Relaxed surfaces of Ba3Cs2Bi4 (P21/c)

Miller indices refer to the conventional cell with roughly a = 9.6 Å, b = 9.7 Å, c = 9.1 Å, beta = 106.1°. A slab's termination, or an adsorbate's site, needn't be the most stable one. Unless it was free, the lattice is the bulk crystal's, which may come from another functional.

A (010) slab (12 Ba, 16 Bi and 8 Cs atoms), relaxed in r2SCAN+rVV10:
36
Lattice="9.1497 0 0 -2.5236 9.2014 0 0 0 34.105" pbc="T T F"
Cs 4.247 1.553 7.938
Ba 4.756 7.058 8.564
Bi 2.308 4.618 8.964
Bi -1.325 8.395 9.315
Bi 7.793 0.975 9.904
Ba -1.073 4.726 9.979
Bi 4.575 4.474 11.013
Ba 1.748 2.064 11.401
Cs 1.897 7.546 11.54
Cs 6.532 7.593 12.944
Ba 6.372 2.121 13.028
Bi -0.119 4.569 13.545
Bi 3.321 0.795 14.333
Ba 3.365 4.583 14.614
Bi 3.36 8.386 14.967
Bi 6.822 4.636 15.735
Cs 0.154 1.674 16.322
Ba 0.332 7.037 16.26
Cs 4.729 1.674 17.783
Ba 4.907 7.037 17.845
Bi 2.247 4.636 18.37
Bi -1.215 8.386 19.138
Ba -1.209 4.583 19.491
Bi 7.896 0.795 19.772
Bi 4.456 4.569 20.56
Ba 1.798 2.121 21.077
Cs 1.957 7.593 21.161
Cs 6.472 7.546 22.565
Ba 6.323 2.064 22.704
Bi 0 4.474 23.092
Ba 3.502 4.726 24.126
Bi 3.218 0.975 24.201
Bi 3.249 8.395 24.79
Bi 6.883 4.618 25.141
Ba 0.181 7.058 25.541
Cs -0.328 1.553 26.167

A (11-1) slab (12 Ba, 16 Bi and 8 Cs atoms), relaxed in r2SCAN+rVV10 with the first 16 atoms held:
36
Lattice="11.3389 0 0 -5.3468 12.1439 0 0 0 28.1308" pbc="T T F"
Ba 5.892 11.242 11.965
Bi 0.093 2.623 12.12
Ba 2.773 4.958 12.24
Cs 4.085 0.761 12.357
Bi 6.295 4.115 12.519
Bi -2.581 9.212 12.519
Cs -1.412 5.756 13.75
Ba 8.343 1.532 14.065
Ba 5.669 7.604 14.065
Cs 1.412 9.452 14.381
Bi 2.581 5.997 15.612
Bi 5.044 11.094 15.611
Cs 1.261 2.304 15.774
Ba -2.773 10.251 15.891
Bi 5.254 0.442 16.011
Ba 5.447 3.966 16.166
Cs 1.61 2.111 8.556
Ba 5.451 0.126 8.696
Cs 6.927 6.973 9.664
Bi -2.669 10.478 9.694
Bi 5.081 3.457 9.758
Bi -0.221 4.938 10.123
Ba 8.527 2.703 10.161
Ba 0.161 8.367 10.419
Bi 2.379 11.362 11.052
Bi 3.608 8.549 11.251
Bi 8.935 3.894 17.049
Bi 7.704 6.755 16.964
Ba -0.062 6.388 17.753
Ba 8.234 0.533 18.043
Bi 0.086 10.347 18.22
Bi 2.868 4.761 18.391
Cs 3.918 8.368 18.352
Bi 6.27 11.491 18.384
Cs 3.434 1.355 19.549
Ba -2.985 9.03 19.506

A (10-1) slab (12 Ba, 16 Bi and 8 Cs atoms), relaxed in r2SCAN+rVV10:
36
Lattice="9.6096 0 0 0 11.3389 0 0 0 30.5287" pbc="T T F"
Bi 5.186 6.049 8.203
Cs 1.921 4.286 8.503
Bi 3.613 0.855 9.072
Ba 3.523 8.762 9.399
Ba 6.105 3.181 9.866
Ba 0.12 0.454 9.97
Cs 7.938 7.393 10.467
Bi 5.977 11.017 10.717
Bi 4.384 5.911 11.2
Bi 9.233 3.465 11.792
Bi 1.076 9.63 12.442
Cs 3.168 1.99 12.671
Ba 1.558 6.134 13.198
Ba 4.764 8.971 13.429
Ba 7.957 0.558 13.619
Cs 6.421 4.787 14.285
Bi 8.462 8.368 14.264
Bi 0.273 3.276 14.841
Bi 5.078 0.688 15.688
Cs 1.617 10.516 16.244
Bi 3.657 6.935 16.265
Ba 3.152 3.406 16.909
Ba 9.568 6.332 17.1
Ba 6.363 9.169 17.331
Cs 7.973 1.974 17.858
Bi 5.881 5.673 18.087
Bi 4.428 0.499 18.737
Bi 9.189 9.392 19.328
Bi 1.172 4.286 19.811
Cs 3.134 7.91 20.062
Ba 4.925 3.509 20.559
Ba 1.301 0.783 20.662
Ba 8.327 6.541 21.129
Bi 8.418 3.108 21.456
Cs 6.726 11.017 22.025
Bi 0.381 9.254 22.326

A (031) slab (24 Ba, 32 Bi and 16 Cs atoms), relaxed in r2SCAN+rVV10:
72
Lattice="9.5411 0 0 -2.2811 28.1618 0 0 0 29.9578" pbc="T T F"
Ba 3.369 23.029 8.516
Bi 2.449 8.138 9.726
Ba 2.899 4.771 9.886
Cs 4.466 26.937 10.035
Cs 8.104 3.02 10.058
Bi 7.474 12.549 10.136
Cs 5.451 16.21 10.232
Bi 6.13 22.343 10.318
Bi 1.164 24.743 10.412
Cs 3.836 11.73 10.481
Bi 3.855 20.308 10.489
Ba 5.988 7.872 10.58
Ba 0.211 21.378 10.803
Bi 0.033 6.515 10.863
Bi -0.85 18.024 11.053
Bi 4.6 2.056 11.191
Ba -0.08 10.084 11.318
Ba 0.44 14.786 11.301
Bi 5.361 4.786 12.427
Bi 7.165 28.127 12.544
Ba -1.748 24.581 12.564
Ba 6.434 19.919 12.981
Ba 1.259 27.234 13
Bi 3.499 14.378 13.322
Cs 3.348 23.026 13.334
Ba 7.063 13.191 13.536
Cs 2.108 18.391 13.518
Cs 2.825 7.897 13.592
Bi 6.333 9.73 13.569
Bi 1.336 12.235 13.609
Cs 1.673 3.247 13.676
Bi 7.969 16.731 13.677
Bi 4.97 26.454 13.829
Ba 6.764 1.805 14.074
Ba 7.954 6.506 14.195
Bi -0.254 21.733 14.421
Bi 0.393 24.561 15.536
Ba 4.007 11.625 15.763
Ba 5.197 16.326 15.884
Bi 4.71 19.84 16.129
Bi 3.992 1.4 16.281
Bi 1.084 5.897 16.349
Cs 0.747 14.884 16.282
Ba 4.898 4.941 16.422
Bi 5.628 8.402 16.389
Cs -0.405 10.235 16.366
Cs -1.969 27.902 16.44
Bi 8.462 3.753 16.636
Cs 6.332 23.267 16.624
Ba -1.12 19.059 16.957
Ba 3.246 26.375 16.977
Bi 2.515 18.166 17.414
Ba 1.886 21.712 17.394
Bi 6.6 13.346 17.531
Ba 2.5 8.048 18.64
Ba 1.98 3.346 18.657
Bi 7.361 16.075 18.767
Bi 3.27 0.107 18.905
Bi 2.387 11.616 19.095
Ba -0.072 24.916 19.154
Ba 5.973 10.26 19.377
Cs 8.126 6.402 19.477
Bi -1.025 21.55 19.546
Bi 5.825 25.985 19.469
Bi 3.55 23.95 19.639
Cs 6.51 1.921 19.726
Bi 4.487 5.582 19.822
Cs 3.857 15.112 19.9
Cs 5.214 19.356 19.923
Ba -0.479 13.361 20.071
Bi -0.029 9.993 20.231
Ba 6.311 23.264 21.442

A (110) slab (12 Ba, 16 Bi and 8 Cs atoms), relaxed in r2SCAN+rVV10 with the first 18 atoms held:
36
Lattice="9.1497 0 0 -2.5236 13.3045 0 0 0 28.0701" pbc="T T F"
Cs 6.737 6.316 11.276
Bi 7.902 2.573 11.448
Bi 6.468 10.322 11.478
Cs 1.94 0.549 12.201
Cs 2.162 5.237 12.309
Ba 0.79 9.545 12.255
Bi 4.26 8.769 13.032
Bi 5.35 3.214 13.062
Cs 3.992 12.775 13.234
Bi -0.315 6.885 14.836
Ba 8.388 3.228 14.91
Ba 6.916 10.089 15.129
Bi 0.804 11.935 15.223
Ba 5.364 6.075 15.578
Bi 0.775 0.215 15.933
Ba 3.813 2.061 16.027
Ba 2.341 8.922 16.246
Bi 1.894 5.265 16.32
Bi 1.978 0.453 8.336
Ba -0.595 10.218 8.33
Ba 0.555 3.758 8.434
Bi 3.383 5.652 8.574
Bi 0.78 7.174 9.223
Ba 3.761 8.96 9.467
Ba 5.361 13.004 9.48
Ba 4.658 2.533 9.65
Bi 1.957 12.143 9.612
Bi 6.587 3.467 17.97
Bi 5.414 8.913 18.029
Cs 4.186 12.689 18.381
Ba 0.862 2.691 18.634
Cs -0.501 6.981 18.92
Cs -0.081 11.703 19.131
Bi 4.203 2.231 19.459
Bi 2.88 9.266 19.639
Cs 4.493 5.908 20.35
